Relaxed structures from a DFT study of the etch step (*CH2)(*O)2SiF + HF(g) → (*CH2)(*O)SiF2 + *OH (HF breaking the Si-O back bond; CH2 in place of one of the site's O neighbours) on α-cristobalite SiO2(101) with 4.9 single silanols per nm²

They can include metastable forms, forms that only their symmetry keeps from distorting, and reference structures, such as a clean host or a free molecule. Many lattices were held, and may come from another functional. Learned potentials proposed many of the starting structures, and made any amorphous part.

A slab (1 C, 2 F, 18 H, 62 O and 32 Si atoms), relaxed in r2SCAN+rVV10 with the first 40 atoms held:
115
Lattice="12.8567 0 0 -2.0524 12.6918 0 0 0 22.5" pbc="T T F"
H 7.08 2.814 6
H 3.353 5.987 6
H -0.375 9.16 6
H 8.755 12.333 6
H 1.73 0.184 6.474
H 10.859 3.357 6.474
H 7.132 6.53 6.474
H 3.405 9.703 6.474
O 5.86 1.102 7.332
O 2.133 4.275 7.332
O 11.262 7.448 7.332
O 7.535 10.621 7.332
Si 6.589 2.542 7.355
Si 2.862 5.715 7.355
Si -0.866 8.888 7.355
Si 8.264 12.061 7.355
Si 2.254 0.295 7.843
O 9.267 0.518 7.774
Si 11.383 3.467 7.843
O 5.539 3.691 7.774
Si 7.656 6.64 7.843
O 1.812 6.864 7.774
Si 3.929 9.813 7.843
O 10.941 10.037 7.774
O 0 2.816 7.898
O 9.129 5.989 7.898
O 5.402 9.162 7.898
O 1.675 12.335 7.898
Si 5.232 0.017 8.345
O 2.383 1.84 8.29
Si 1.505 3.19 8.345
O 11.512 5.013 8.29
Si 10.634 6.363 8.345
O 7.785 8.186 8.29
Si 6.907 9.536 8.345
O 4.058 11.358 8.29
O 7.806 2.577 8.414
O 4.078 5.75 8.414
O 0.351 8.923 8.414
O 9.481 12.096 8.414
Si 5.377 4.893 8.85
Si 10.78 11.241 8.841
Si 9.1 1.707 8.874
O 10.406 2.665 8.867
O 6.68 5.848 8.867
Si 1.652 8.067 8.856
O 2.954 9.026 8.867
O -0.77 12.192 8.867
O 5.222 0.68 9.803
O 1.59 3.868 9.804
O 10.683 6.993 9.828
O 6.876 10.21 9.813
O 5.19 4.305 10.347
O 10.574 10.669 10.334
O 8.893 1.127 10.387
O 1.487 7.52 10.368
O 0.247 2.129 11.177
Si 0.951 3.581 11.249
Si 4.748 0.528 11.327
O 9.24 5.366 11.282
Si 10.081 6.749 11.303
Si 6.456 9.916 11.338
O 5.738 8.467 11.39
O 3.553 1.58 11.632
O -0.111 4.737 11.601
O 2.204 11.721 11.627
O 9.103 7.962 11.688
O -0.078 10.31 11.742
Si -1.595 10.861 11.784
O 11.017 0.714 11.939
Si 9.523 1.342 11.885
Si 5.729 4.465 11.866
Si 2.045 7.663 11.886
O 5.425 11.032 11.926
H 6.508 1.729 11.956
O 7.201 3.776 11.999
O 3.546 7.074 12.001
O 9.674 2.943 12.131
O 6.036 0.933 12.239
O -1.503 12.415 12.22
Si 12.544 1.084 12.284
Si 8.735 4.24 12.329
O 5.881 6.002 12.306
O 7.774 10.055 12.26
O 2.103 3.641 12.386
O 11.279 6.743 12.39
Si 5.078 7.399 12.418
O 2.149 9.2 12.387
Si 1.357 10.608 12.433
Si 3.383 2.732 12.765
O 4.709 3.659 12.831
Si -0.274 5.862 12.759
O 1.03 6.823 12.83
Si 9.007 9.149 12.787
O 10.371 10.023 12.84
C 8.595 0.642 13.347
Si 5.535 11.797 13.357
H 7.962 1.441 13.748
O -0.179 1.77 13.761
O 8.769 4.782 13.853
O 5.275 7.899 13.949
O 1.187 11.193 13.94
F 4.107 11.869 14.045
H 9.397 0.504 14.087
H 0.704 1.719 14.155
O 3.008 2.059 14.199
H 9.621 5.04 14.224
O -0.584 5.156 14.188
H 5.197 8.831 14.177
H -0.33 4.231 14.285
O 8.773 8.601 14.286
F 6.218 10.748 14.371
H 3.483 1.263 14.462
H 7.925 8.19 14.485
H 0.77 10.631 14.599

A slab (1 C, 2 F, 18 H, 62 O and 32 Si atoms), relaxed in r2SCAN+rVV10 with the first 40 atoms held:
115
Lattice="12.8567 0 0 -2.0524 12.6918 0 0 0 22.5" pbc="T T F"
H 7.08 2.814 6
H 3.353 5.987 6
H -0.375 9.16 6
H 8.755 12.333 6
H 1.73 0.184 6.474
H 10.859 3.357 6.474
H 7.132 6.53 6.474
H 3.405 9.703 6.474
O 5.86 1.102 7.332
O 2.133 4.275 7.332
O 11.262 7.448 7.332
O 7.535 10.621 7.332
Si 6.589 2.542 7.355
Si 2.862 5.715 7.355
Si -0.866 8.888 7.355
Si 8.264 12.061 7.355
Si 2.254 0.295 7.843
O 9.267 0.518 7.774
Si 11.383 3.467 7.843
O 5.539 3.691 7.774
Si 7.656 6.64 7.843
O 1.812 6.864 7.774
Si 3.929 9.813 7.843
O 10.941 10.037 7.774
O 0 2.816 7.898
O 9.129 5.989 7.898
O 5.402 9.162 7.898
O 1.675 12.335 7.898
Si 5.232 0.017 8.345
O 2.383 1.84 8.29
Si 1.505 3.19 8.345
O 11.512 5.013 8.29
Si 10.634 6.363 8.345
O 7.785 8.186 8.29
Si 6.907 9.536 8.345
O 4.058 11.358 8.29
O 7.806 2.577 8.414
O 4.078 5.75 8.414
O 0.351 8.923 8.414
O 9.481 12.096 8.414
Si 1.648 8.063 8.849
Si 9.103 1.716 8.859
O 10.408 2.672 8.864
Si 5.379 4.893 8.854
O 6.679 5.852 8.865
O 2.954 9.018 8.868
Si 10.779 11.238 8.853
O -0.773 12.192 8.865
O 5.24 0.631 9.836
O 1.56 3.872 9.806
O 10.673 7.037 9.809
O 6.91 10.165 9.832
O 1.437 7.455 10.33
O 8.904 1.146 10.363
O 5.21 4.324 10.361
O 10.567 10.673 10.351
O 0.192 2.171 11.207
O 9.13 5.454 11.2
Si 9.982 6.827 11.244
Si 4.551 0.409 11.275
Si 0.909 3.619 11.253
O 5.483 8.528 11.314
Si 6.253 9.955 11.286
O 1.668 11.713 11.28
O 3.569 1.655 11.582
O -0.151 4.792 11.587
O 9.005 8.066 11.576
O 5.234 11.165 11.608
Si 9.466 1.432 11.868
Si 5.698 4.524 11.895
Si 1.917 7.677 11.859
Si 11.078 10.876 11.877
O 10.951 0.799 12.024
O 9.63 3.035 12.094
O 7.178 3.923 12.141
O 3.388 7.045 12.085
O -0.336 10.192 12.08
O 2.062 9.247 12.192
O -1.599 12.44 12.244
Si 12.492 1.138 12.329
Si 8.726 4.352 12.321
O 5.789 6.093 12.285
O 5.703 0.413 12.413
O 2.067 3.674 12.384
O 11.136 6.784 12.377
Si 4.916 7.444 12.376
O 7.419 10.007 12.407
Si 1.201 10.603 12.374
Si 3.36 2.768 12.742
Si -0.401 5.916 12.73
O 4.661 3.726 12.848
O 0.87 6.911 12.828
Si 8.748 9.15 12.753
Si 4.968 12.244 12.791
O 10.007 10.158 12.859
C 8.41 0.674 13.181
H 9.095 0.14 13.85
H 7.971 1.485 13.777
O -0.177 1.825 13.798
O 8.977 4.975 13.805
O 5 8.086 13.888
O 1.441 11.218 13.853
H 9.898 4.961 14.112
O -0.772 5.187 14.14
F 4.623 11.405 14.1
H 0.719 1.774 14.164
O 2.983 2.043 14.151
H 5.882 8.279 14.235
O 8.392 8.403 14.153
H -0.383 4.32 14.306
H 8.792 7.543 14.328
H 3.422 1.21 14.362
H 1.981 10.656 14.436
H 3.733 8.863 14.661
F 2.962 9.21 15.097

A slab (1 C, 2 F, 18 H, 62 O and 32 Si atoms), relaxed in r2SCAN+rVV10 with the first 40 atoms held:
115
Lattice="12.8567 0 0 -2.0524 12.6918 0 0 0 22.5" pbc="T T F"
H 7.08 2.814 6
H 3.353 5.987 6
H -0.375 9.16 6
H 8.755 12.333 6
H 1.73 0.184 6.474
H 10.859 3.357 6.474
H 7.132 6.53 6.474
H 3.405 9.703 6.474
O 5.86 1.102 7.332
O 2.133 4.275 7.332
O 11.262 7.448 7.332
O 7.535 10.621 7.332
Si 6.589 2.542 7.355
Si 2.862 5.715 7.355
Si -0.866 8.888 7.355
Si 8.264 12.061 7.355
Si 2.254 0.295 7.843
O 9.267 0.518 7.774
Si 11.383 3.467 7.843
O 5.539 3.691 7.774
Si 7.656 6.64 7.843
O 1.812 6.864 7.774
Si 3.929 9.813 7.843
O 10.941 10.037 7.774
O 0 2.816 7.898
O 9.129 5.989 7.898
O 5.402 9.162 7.898
O 1.675 12.335 7.898
Si 5.232 0.017 8.345
O 2.383 1.84 8.29
Si 1.505 3.19 8.345
O 11.512 5.013 8.29
Si 10.634 6.363 8.345
O 7.785 8.186 8.29
Si 6.907 9.536 8.345
O 4.058 11.358 8.29
O 7.806 2.577 8.414
O 4.078 5.75 8.414
O 0.351 8.923 8.414
O 9.481 12.096 8.414
Si 1.648 8.06 8.844
Si 9.104 1.716 8.862
O 10.408 2.672 8.865
Si 5.378 4.891 8.856
O 6.679 5.85 8.864
O 2.949 9.022 8.869
Si 10.782 11.239 8.854
O -0.772 12.194 8.865
O 5.196 0.639 9.84
O 1.547 3.907 9.781
O 10.676 7.04 9.808
O 6.913 10.171 9.83
O 1.437 7.427 10.314
O 8.916 1.15 10.371
O 5.212 4.302 10.354
O 10.614 10.675 10.362
O 0.233 2.193 11.206
Si 0.911 3.661 11.232
O 9.149 5.457 11.21
Si 9.992 6.836 11.247
Si 4.548 0.454 11.305
O 5.478 8.533 11.296
Si 6.254 9.951 11.284
O 1.681 11.741 11.358
O -0.176 4.808 11.57
O 9.017 8.078 11.574
O 5.238 11.167 11.606
O 3.561 1.676 11.668
Si 1.949 7.636 11.831
Si 9.486 1.433 11.875
Si 5.715 4.528 11.881
Si 11.085 10.903 11.897
O 10.983 0.827 12.026
O 9.635 3.034 12.115
O 7.191 3.913 12.124
O 3.418 7.018 12.051
O 2.083 9.222 12.127
O 5.833 6.1 12.226
O -0.327 10.226 12.18
Si 12.522 1.175 12.335
O 2.097 3.782 12.318
Si 8.731 4.354 12.326
O -1.581 12.466 12.25
O 5.739 0.452 12.399
O 11.15 6.812 12.378
Si 4.944 7.44 12.377
O 7.421 10.007 12.405
Si 1.231 10.562 12.366
Si -0.396 5.927 12.725
Si 3.343 2.855 12.775
O 0.892 6.907 12.817
Si 8.754 9.157 12.755
Si 4.98 12.253 12.781
O 4.683 3.758 12.861
O 10.001 10.186 12.859
C 8.449 0.639 13.19
H 9.142 0.063 13.814
H 8.046 1.433 13.832
O -0.138 1.871 13.795
O 8.969 4.985 13.81
O 5.017 8.044 13.876
O 1.584 10.999 13.922
H 0.78 1.909 14.118
H 9.885 4.964 14.127
O -0.761 5.201 14.136
F 4.548 11.413 14.075
O 2.835 2.276 14.193
H 5.887 8.233 14.247
O 8.432 8.411 14.16
H 2.441 10.648 14.21
H -0.37 4.336 14.307
H 8.793 7.53 14.306
H 3.288 1.581 14.711
H 1.492 12.18 14.906
F 3.643 0.207 15.542

A slab (1 C, 2 F, 18 H, 62 O and 32 Si atoms), relaxed in r2SCAN+rVV10 with the first 40 atoms held:
115
Lattice="12.8567 0 0 -2.0524 12.6918 0 0 0 22.5" pbc="T T F"
H 7.08 2.814 6
H 3.353 5.987 6
H -0.375 9.16 6
H 8.755 12.333 6
H 1.73 0.184 6.474
H 10.859 3.357 6.474
H 7.132 6.53 6.474
H 3.405 9.703 6.474
O 5.86 1.102 7.332
O 2.133 4.275 7.332
O 11.262 7.448 7.332
O 7.535 10.621 7.332
Si 6.589 2.542 7.355
Si 2.862 5.715 7.355
Si -0.866 8.888 7.355
Si 8.264 12.061 7.355
Si 2.254 0.295 7.843
O 9.267 0.518 7.774
Si 11.383 3.467 7.843
O 5.539 3.691 7.774
Si 7.656 6.64 7.843
O 1.812 6.864 7.774
Si 3.929 9.813 7.843
O 10.941 10.037 7.774
O 0 2.816 7.898
O 9.129 5.989 7.898
O 5.402 9.162 7.898
O 1.675 12.335 7.898
Si 5.232 0.017 8.345
O 2.383 1.84 8.29
Si 1.505 3.19 8.345
O 11.512 5.013 8.29
Si 10.634 6.363 8.345
O 7.785 8.186 8.29
Si 6.907 9.536 8.345
O 4.058 11.358 8.29
O 7.806 2.577 8.414
O 4.078 5.75 8.414
O 0.351 8.923 8.414
O 9.481 12.096 8.414
Si 1.648 8.063 8.847
Si 10.778 11.24 8.844
Si 9.105 1.714 8.864
O 10.408 2.672 8.864
Si 5.378 4.892 8.855
O 6.68 5.849 8.865
O 2.951 9.022 8.869
O -0.77 12.188 8.868
O 5.213 0.616 9.849
O 1.566 3.892 9.791
O 10.656 7.031 9.814
O 6.95 10.16 9.83
O 1.431 7.477 10.337
O 10.557 10.662 10.334
O 8.924 1.131 10.368
O 5.198 4.317 10.356
O 0.255 2.149 11.181
Si 0.934 3.615 11.24
Si 4.601 0.415 11.326
O 9.189 5.427 11.255
Si 10.013 6.816 11.276
O 5.491 8.517 11.277
Si 6.298 9.921 11.279
O 1.759 11.689 11.403
O -0.151 4.756 11.59
O 9.031 8.045 11.636
O 5.282 11.141 11.587
O 3.604 1.627 11.686
Si 11.093 10.865 11.843
Si 9.514 1.396 11.87
Si 5.726 4.512 11.879
Si 1.959 7.627 11.857
O 11.013 0.782 11.996
O 3.439 7.013 12.013
O -0.326 10.134 12.007
O 9.65 2.995 12.115
O 7.198 3.877 12.07
O -1.53 12.421 12.207
Si 12.554 1.12 12.305
O 2.106 3.699 12.346
Si 8.733 4.307 12.338
O 5.838 6.077 12.269
O 2.075 9.193 12.278
O 5.794 0.409 12.417
O 11.203 6.79 12.371
Si 4.964 7.427 12.361
O 7.443 9.955 12.419
Si 1.19 10.535 12.364
Si -0.369 5.883 12.738
Si 3.379 2.805 12.79
O 0.933 6.847 12.833
Si 8.8 9.148 12.805
Si 5.035 12.202 12.786
O 4.7 3.734 12.859
O 10.044 10.183 12.857
C 8.5 0.589 13.196
H 9.205 0.012 13.807
H 8.101 1.379 13.847
O -0.108 1.797 13.775
O 8.875 4.874 13.849
O 5.167 8.004 13.866
O 1.28 11.118 13.909
H 0.803 1.812 14.114
H 4.873 8.899 14.069
F 4.644 11.297 14.051
O 2.935 2.201 14.223
H 9.766 5.047 14.179
O -0.729 5.173 14.155
H -0.39 4.283 14.306
O 8.689 8.501 14.277
H 7.931 7.937 14.464
H 0.867 10.568 14.583
H 3.532 1.582 14.685
H 2.089 12.244 14.687
F 4.479 0.275 15.219

A slab (1 C, 2 F, 18 H, 62 O and 32 Si atoms), relaxed in r2SCAN+rVV10 with the first 40 atoms held:
115
Lattice="12.8567 0 0 -2.0524 12.6918 0 0 0 22.5" pbc="T T F"
H 7.08 2.814 6
H 3.353 5.987 6
H -0.375 9.16 6
H 8.755 12.333 6
H 1.73 0.184 6.474
H 10.859 3.357 6.474
H 7.132 6.53 6.474
H 3.405 9.703 6.474
O 5.86 1.102 7.332
O 2.133 4.275 7.332
O 11.262 7.448 7.332
O 7.535 10.621 7.332
Si 6.589 2.542 7.355
Si 2.862 5.715 7.355
Si -0.866 8.888 7.355
Si 8.264 12.061 7.355
Si 2.254 0.295 7.843
O 9.267 0.518 7.774
Si 11.383 3.467 7.843
O 5.539 3.691 7.774
Si 7.656 6.64 7.843
O 1.812 6.864 7.774
Si 3.929 9.813 7.843
O 10.941 10.037 7.774
O 0 2.816 7.898
O 9.129 5.989 7.898
O 5.402 9.162 7.898
O 1.675 12.335 7.898
Si 5.232 0.017 8.345
O 2.383 1.84 8.29
Si 1.505 3.19 8.345
O 11.512 5.013 8.29
Si 10.634 6.363 8.345
O 7.785 8.186 8.29
Si 6.907 9.536 8.345
O 4.058 11.358 8.29
O 7.806 2.577 8.414
O 4.078 5.75 8.414
O 0.351 8.923 8.414
O 9.481 12.096 8.414
Si 9.099 1.714 8.863
O 10.406 2.665 8.869
Si 5.378 4.892 8.854
O 6.679 5.849 8.863
Si 1.65 8.065 8.854
O 2.953 9.023 8.864
Si 10.781 11.239 8.852
O -0.771 12.193 8.864
O 5.273 0.635 9.838
O 1.551 3.896 9.792
O 10.65 7.027 9.815
O 6.94 10.154 9.829
O 5.201 4.297 10.345
O 8.858 1.126 10.366
O 1.451 7.498 10.353
O 10.593 10.676 10.353
H 5.228 11.865 10.838
O 0.134 2.227 11.173
Si 0.865 3.668 11.227
O 9.084 5.478 11.234
Si 4.536 0.489 11.266
Si 9.948 6.848 11.252
O 5.482 8.512 11.329
Si 6.226 9.942 11.263
O 1.754 11.742 11.316
O 3.469 1.687 11.49
O -0.184 4.854 11.543
O 5.146 11.14 11.469
O 8.988 8.106 11.568
Si 9.425 1.436 11.874
Si 5.662 4.509 11.887
Si 1.919 7.711 11.892
Si 11.072 10.928 11.882
O 10.922 0.83 11.998
O 9.573 3.037 12.09
O 3.381 7.078 12.13
O -0.326 10.292 12.139
O 7.138 3.902 12.151
O -1.625 12.502 12.213
Si 12.455 1.192 12.301
Si 8.677 4.359 12.339
O 5.761 6.072 12.257
O 2.042 9.28 12.261
O 5.667 0.687 12.396
O 2.01 3.715 12.369
O 11.103 6.817 12.387
Si 4.925 7.445 12.426
O 7.382 10.044 12.397
Si 1.221 10.66 12.41
Si 3.291 2.778 12.689
Si -0.427 5.95 12.717
Si 8.723 9.198 12.739
O 4.606 3.707 12.815
O 0.843 6.945 12.831
O 9.983 10.212 12.844
C 8.493 0.602 13.234
H 6.755 12.243 13.182
Si 6.708 0.577 13.608
O -0.213 1.884 13.767
O 8.937 4.959 13.828
O 5.071 8.044 13.92
O 1.413 11.311 13.891
H 8.977 1.002 14.139
H 0.689 1.837 14.123
O 2.884 2.026 14.077
H 9.86 4.956 14.125
O -0.787 5.186 14.112
O 8.389 8.463 14.15
H 3.315 1.195 14.305
H -0.404 4.312 14.253
H 5.962 8.211 14.251
H 2.273 11.171 14.309
H 8.828 7.63 14.352
F 4.286 11.939 14.411
F 6.354 1.75 14.612

A slab (1 C, 2 F, 18 H, 62 O and 32 Si atoms), relaxed in r2SCAN+rVV10 with the first 40 atoms held:
115
Lattice="12.8567 0 0 -2.0524 12.6918 0 0 0 22.5" pbc="T T F"
H 7.08 2.814 6
H 3.353 5.987 6
H -0.375 9.16 6
H 8.755 12.333 6
H 1.73 0.184 6.474
H 10.859 3.357 6.474
H 7.132 6.53 6.474
H 3.405 9.703 6.474
O 5.86 1.102 7.332
O 2.133 4.275 7.332
O 11.262 7.448 7.332
O 7.535 10.621 7.332
Si 6.589 2.542 7.355
Si 2.862 5.715 7.355
Si -0.866 8.888 7.355
Si 8.264 12.061 7.355
Si 2.254 0.295 7.843
O 9.267 0.518 7.774
Si 11.383 3.467 7.843
O 5.539 3.691 7.774
Si 7.656 6.64 7.843
O 1.812 6.864 7.774
Si 3.929 9.813 7.843
O 10.941 10.037 7.774
O 0 2.816 7.898
O 9.129 5.989 7.898
O 5.402 9.162 7.898
O 1.675 12.335 7.898
Si 5.232 0.017 8.345
O 2.383 1.84 8.29
Si 1.505 3.19 8.345
O 11.512 5.013 8.29
Si 10.634 6.363 8.345
O 7.785 8.186 8.29
Si 6.907 9.536 8.345
O 4.058 11.358 8.29
O 7.806 2.577 8.414
O 4.078 5.75 8.414
O 0.351 8.923 8.414
O 9.481 12.096 8.414
Si 5.379 4.894 8.849
Si 10.781 11.238 8.849
Si 9.098 1.712 8.865
O 10.406 2.663 8.869
O 6.679 5.852 8.864
Si 1.649 8.065 8.85
O 2.953 9.023 8.864
O -0.772 12.193 8.863
O 5.257 0.635 9.839
O 1.564 3.886 9.798
O 10.637 7.03 9.815
O 6.972 10.153 9.827
O 5.205 4.309 10.343
O 1.444 7.49 10.344
O 10.591 10.666 10.343
O 8.856 1.106 10.364
H 5.367 11.935 10.805
O 0.143 2.225 11.18
Si 0.887 3.657 11.238
Si 4.564 0.494 11.291
O 9.144 5.473 11.287
Si 9.98 6.858 11.279
O 5.437 8.595 11.34
Si 6.273 9.977 11.269
O 1.793 11.745 11.378
O 3.518 1.703 11.549
O 5.252 11.232 11.459
O -0.151 4.849 11.558
O 9.006 8.101 11.614
Si 9.447 1.41 11.867
Si 5.704 4.541 11.867
Si 1.948 7.694 11.87
Si -1.751 10.916 11.86
O 10.945 0.795 11.961
O 9.591 3.009 12.072
O 7.165 3.903 12.116
O 3.415 7.051 12.066
O -0.295 10.256 12.075
O 5.821 6.113 12.219
O 2.095 9.262 12.243
O -1.575 12.491 12.178
Si 12.476 1.162 12.285
O 5.732 0.688 12.386
O 2.026 3.687 12.386
Si 8.706 4.334 12.355
O 11.169 6.84 12.375
Si 4.946 7.455 12.386
O 7.411 10.018 12.415
Si 1.237 10.624 12.417
Si 3.347 2.821 12.725
Si -0.386 5.953 12.727
O 4.646 3.777 12.821
O 0.9 6.932 12.838
Si 8.777 9.208 12.787
O 10.026 10.233 12.845
C 8.546 0.587 13.264
H 6.909 12.263 13.288
Si 6.757 0.389 13.573
O -0.218 1.824 13.768
O 8.888 4.853 13.876
O 5.204 7.96 13.91
O 1.348 11.182 13.936
O -0.743 5.206 14.127
H 8.961 1.091 14.151
H 0.646 1.703 14.186
O 3.031 2.137 14.165
H 9.783 5.062 14.177
H 4.879 8.827 14.169
F 4.379 11.626 14.168
H -0.373 4.327 14.274
O 8.648 8.547 14.253
H 7.866 8.016 14.436
H 2.215 11.14 14.352
H 3.77 1.791 14.674
F 6.299 1.353 14.758

A slab (1 C, 2 F, 18 H, 62 O and 32 Si atoms), relaxed in r2SCAN+rVV10 with the first 40 atoms held:
115
Lattice="12.8567 0 0 -2.0524 12.6918 0 0 0 22.5" pbc="T T F"
H 7.08 2.814 6
H 3.353 5.987 6
H -0.375 9.16 6
H 8.755 12.333 6
H 1.73 0.184 6.474
H 10.859 3.357 6.474
H 7.132 6.53 6.474
H 3.405 9.703 6.474
O 5.86 1.102 7.332
O 2.133 4.275 7.332
O 11.262 7.448 7.332
O 7.535 10.621 7.332
Si 6.589 2.542 7.355
Si 2.862 5.715 7.355
Si -0.866 8.888 7.355
Si 8.264 12.061 7.355
Si 2.254 0.295 7.843
O 9.267 0.518 7.774
Si 11.383 3.467 7.843
O 5.539 3.691 7.774
Si 7.656 6.64 7.843
O 1.812 6.864 7.774
Si 3.929 9.813 7.843
O 10.941 10.037 7.774
O 0 2.816 7.898
O 9.129 5.989 7.898
O 5.402 9.162 7.898
O 1.675 12.335 7.898
Si 5.232 0.017 8.345
O 2.383 1.84 8.29
Si 1.505 3.19 8.345
O 11.512 5.013 8.29
Si 10.634 6.363 8.345
O 7.785 8.186 8.29
Si 6.907 9.536 8.345
O 4.058 11.358 8.29
O 7.806 2.577 8.414
O 4.078 5.75 8.414
O 0.351 8.923 8.414
O 9.481 12.096 8.414
Si 10.782 11.241 8.848
Si 9.1 1.713 8.865
O 10.407 2.667 8.864
Si 5.377 4.89 8.857
O 6.68 5.845 8.865
Si 1.647 8.065 8.853
O 2.956 9.024 8.878
O -0.768 12.191 8.865
O 5.266 0.652 9.826
O 1.577 3.886 9.795
O 10.646 7.003 9.827
O 6.903 10.14 9.841
O 10.603 10.672 10.347
O 8.883 1.134 10.363
O 5.177 4.304 10.352
O 1.423 7.515 10.354
O 0.206 2.151 11.144
Si 0.919 3.598 11.232
O 5.677 8.245 11.222
Si 4.612 0.404 11.27
O 9.174 5.391 11.283
Si 10.005 6.78 11.291
Si 6.287 9.751 11.282
H 4.246 10.651 11.273
O 1.988 11.575 11.296
O 3.443 1.482 11.56
O -0.14 4.759 11.582
O 9.032 8.016 11.648
O 5.091 10.769 11.725
O 10.979 0.762 11.94
Si 9.474 1.366 11.864
Si 5.681 4.378 11.893
Si 1.959 7.636 11.877
Si -1.725 10.895 11.861
O 7.175 3.788 12.042
O 3.44 7.008 11.975
O -0.245 10.263 12.038
O 9.617 2.954 12.171
O -1.556 12.457 12.238
Si 12.5 1.137 12.278
O 2.105 9.188 12.346
O 5.753 0.624 12.379
O 2.079 3.616 12.36
Si 8.691 4.267 12.354
O 5.744 5.899 12.424
O 11.2 6.76 12.382
Si 4.981 7.309 12.362
O 7.444 9.932 12.394
Si 1.289 10.585 12.394
Si 3.309 2.628 12.713
Si -0.362 5.866 12.749
O 4.666 3.497 12.793
O 0.935 6.84 12.838
Si 8.817 9.147 12.796
O 10.073 10.166 12.835
H 6.792 12.093 13.051
C 8.57 0.453 13.192
Si 6.796 0.495 13.586
O -0.209 1.861 13.736
O 5.168 7.991 13.825
O 8.775 4.851 13.862
O 1.4 11.305 13.854
H 4.841 8.884 13.963
H 9.089 0.769 14.111
H 0.678 1.809 14.127
O 2.891 1.917 14.118
H -0.457 4.192 14.226
O -0.691 5.127 14.155
H 9.648 5.061 14.217
H 3.182 1.008 14.264
O 8.698 8.524 14.279
H 2.262 11.262 14.287
F 4.305 11.875 14.403
H 7.926 7.984 14.478
F 6.494 1.682 14.589

A slab (1 C, 2 F, 18 H, 62 O and 32 Si atoms), relaxed in r2SCAN+rVV10 with the first 40 atoms held:
115
Lattice="12.8567 0 0 -2.0524 12.6918 0 0 0 22.5" pbc="T T F"
H 7.08 2.814 6
H 3.353 5.987 6
H -0.375 9.16 6
H 8.755 12.333 6
H 1.73 0.184 6.474
H 10.859 3.357 6.474
H 7.132 6.53 6.474
H 3.405 9.703 6.474
O 5.86 1.102 7.332
O 2.133 4.275 7.332
O 11.262 7.448 7.332
O 7.535 10.621 7.332
Si 6.589 2.542 7.355
Si 2.862 5.715 7.355
Si -0.866 8.888 7.355
Si 8.264 12.061 7.355
Si 2.254 0.294 7.843
O 9.266 0.518 7.774
Si 11.383 3.467 7.843
O 5.539 3.691 7.774
Si 7.656 6.64 7.843
O 1.812 6.864 7.774
Si 3.929 9.813 7.843
O 10.942 10.037 7.774
O 0 2.816 7.898
O 9.129 5.989 7.898
O 5.402 9.162 7.898
O 1.675 12.335 7.898
Si 5.232 0.017 8.345
O 2.383 1.84 8.29
Si 1.505 3.19 8.345
O 11.512 5.013 8.29
Si 10.634 6.363 8.345
O 7.785 8.186 8.29
Si 6.907 9.536 8.345
O 4.058 11.358 8.29
O 7.806 2.577 8.414
O 4.078 5.75 8.414
O 0.351 8.923 8.414
O 9.48 12.096 8.414
Si 5.382 4.892 8.849
Si 10.781 11.239 8.849
Si 9.099 1.712 8.866
O 10.407 2.667 8.866
O 6.68 5.852 8.864
Si 1.651 8.064 8.851
O 2.953 9.027 8.875
O -0.77 12.192 8.868
O 5.213 0.658 9.826
O 1.561 3.87 9.808
O 10.662 7.024 9.817
O 6.916 10.169 9.826
O 5.22 4.292 10.341
O 1.463 7.472 10.342
O 10.593 10.658 10.343
O 8.877 1.137 10.367
O 0.156 2.195 11.206
O 5.593 8.388 11.244
Si 4.582 0.5 11.295
Si 0.896 3.629 11.252
O 9.171 5.425 11.251
Si 9.995 6.817 11.267
Si 6.246 9.87 11.265
O 1.918 11.699 11.43
H 4.19 10.66 11.484
O 3.46 1.632 11.582
O -0.14 4.824 11.58
O 9.012 8.051 11.605
O 5.096 10.962 11.624
Si 9.466 1.386 11.865
Si 5.731 4.467 11.868
Si 1.983 7.669 11.864
Si -1.737 10.885 11.857
O 10.957 0.749 11.957
O -0.266 10.243 12.046
O 9.645 2.981 12.13
O 7.205 3.846 12.102
O 3.449 7.027 12.062
O 2.131 9.243 12.215
O -1.569 12.453 12.208
Si 12.479 1.124 12.3
Si 8.739 4.301 12.342
O 5.84 6.015 12.288
O 5.765 0.767 12.352
O 2.039 3.664 12.4
O 11.169 6.812 12.385
Si 4.994 7.384 12.379
O 7.43 10.03 12.361
Si 1.261 10.593 12.433
Si 3.345 2.774 12.741
Si -0.368 5.942 12.732
Si 8.76 9.183 12.739
O 4.675 3.683 12.804
O 0.919 6.921 12.83
O 10.049 10.162 12.835
C 8.546 0.551 13.238
H 6.777 12.185 13.165
Si 6.759 0.569 13.585
O -0.233 1.776 13.79
O 8.949 4.9 13.84
O 5.105 8.053 13.847
O 1.324 11.107 13.965
H 9.05 0.926 14.142
O -0.73 5.223 14.149
H 0.609 1.618 14.236
O 3.057 2.114 14.198
H 9.864 4.908 14.157
H 5.99 8.216 14.198
O 8.392 8.502 14.169
F 4.248 11.933 14.349
H -0.277 4.398 14.358
H 8.881 7.721 14.446
H 2.199 11.199 14.359
F 6.402 1.722 14.626
H 3.818 1.934 14.759
